Relaxed crystal structures

MnFe2O4 (I-42m), relaxed in r2SCAN+U:
{"group": "I-42m", "cell": {"a": 4.46, "c": 9.748}, "sites": [["Mn", "2a", 0, 0, 0], ["Fe", "4d", 0, 0.5, 0.25], ["O", "8i", 0.2311, 0.2311, 0.1453]]}

Mn4Fe6O12Se (I-43m), relaxed in r2SCAN+U:
{"group": "I-43m", "cell": {"a": 8.967}, "sites": [["Mn", "8c", 0.1666, 0.1666, 0.1666], ["Fe", "12d", 0.25, 0.5, 0], ["Se", "2a", 0, 0, 0], ["O", "24g", 0.1349, 0.1349, 0.3902]]}

Mn4Fe6O13 (I-43m), relaxed in r2SCAN+U:
{"group": "I-43m", "cell": {"a": 8.671}, "sites": [["Mn", "8c", 0.1408, 0.1408, 0.1408], ["Fe", "12d", 0.25, 0.5, 0], ["O", "2a", 0, 0, 0], ["O", "24g", 0.1268, 0.1268, 0.3766]]}

MnFe2O4 (Imma), relaxed in r2SCAN+U:
{"group": "Imma", "cell": {"a": 5.988, "b": 12.088, "c": 8.564}, "sites": [["Mn", "4a", 0, 0, 0], ["Mn", "4e", 0, 0.25, 0.9634], ["Fe", "8g", 0.25, 0.1259, 0.25], ["Fe", "8h", 0, 0.118, 0.6107], ["O", "4e", 0, 0.25, 0.2392], ["O", "4e", 0, 0.25, 0.7244], ["O", "8h", 0, 0.011, 0.2544], ["O", "16j", 0.2448, 0.1242, 0.0173]]}

MnFe2O4 (I212121), relaxed in r2SCAN+U:
{"group": "I2_12_12_1", "cell": {"a": 5.991, "b": 12.158, "c": 8.532}, "sites": [["Fe", "4a", 0.4977, 0, 0.25], ["Fe", "4b", 0.25, 0.1319, 0], ["Mn", "4b", 0.25, 0.3757, 0], ["Mn", "4c", 0, 0.25, 0.7133], ["Fe", "8d", 0, 0.1154, 0.3694], ["O", "4c", 0, 0.25, 0.9847], ["O", "4c", 0, 0.25, 0.4783], ["O", "8d", 0.0163, 0.0072, 0.9884], ["O", "8d", 0.2431, 0.12, 0.7632], ["O", "8d", 0.7682, 0.1162, 0.7446]]}

MnFe2O4 (C2/m), relaxed in r2SCAN+U:
{"group": "I2/m", "cell": {"a": 6.001, "b": 12.162, "c": 8.515, "beta": 90.4}, "sites": [["Fe", "4e", 0.25, 0.25, 0.25], ["Fe", "4g", 0, 0.1237, 0], ["Mn", "4h", 0.5, 0.119, 0], ["Mn", "4i", 0.757, 0, 0.7134], ["Fe", "8j", 0.7451, 0.1347, 0.3689], ["O", "4i", 0.7725, 0, 0.9844], ["O", "4i", 0.7554, 0, 0.4777], ["O", "8j", 0.7588, 0.2426, 0.9897], ["O", "8j", 0.9955, 0.1342, 0.7592], ["O", "8j", 0.5198, 0.1305, 0.7499]]}

MnFe2O4 (Ima2), relaxed in r2SCAN+U:
{"group": "Ima2", "cell": {"a": 5.962, "b": 8.531, "c": 12.217}, "sites": [["Mn", "4b", 0.25, 0.714, 0.25], ["Mn", "4a", 0, 0, 0.3718], ["Fe", "4b", 0.25, 0.7491, -0.0006], ["Fe", "4a", 0, 0, 0.1266], ["Fe", "4b", 0.25, 0.3686, 0.1156], ["Fe", "4b", 0.25, 0.3697, 0.3834], ["O", "4b", 0.25, 0.9858, 0.2391], ["O", "4b", 0.25, 0.4728, 0.2493], ["O", "4b", 0.25, 0.9921, 0.0088], ["O", "4b", 0.25, 0.9874, 0.4993], ["O", "8c", 0.4903, 0.7625, 0.1165], ["O", "8c", 0.4855, 0.7512, 0.382]]}
